Relaxed crystal structures

Na2WO4 (Fd-3m), relaxed in r2SCAN+U:
{"group": "Fd-3m", "origin": 2, "cell": {"a": 9.094}, "sites": [["Na", "16c", 0, 0, 0], ["W", "8b", 0.375, 0.375, 0.375], ["O", "32e", 0.2616, 0.2616, 0.2616]]}

Li2WO4 (Fd-3m), relaxed in r2SCAN+U:
{"group": "Fd-3m", "origin": 2, "cell": {"a": 8.449}, "sites": [["Li", "16c", 0, 0, 0], ["W", "8b", 0.375, 0.375, 0.375], ["O", "32e", 0.253, 0.253, 0.253]]}

Ba2ZnWO6 (Fm-3m), relaxed in r2SCAN+U:
{"group": "Fm-3m", "cell": {"a": 8.129}, "sites": [["Ba", "8c", 0.25, 0.25, 0.25], ["Zn", "4a", 0, 0, 0], ["W", "4b", 0.5, 0.5, 0.5], ["O", "24e", 0.2628, 0, 0]]}
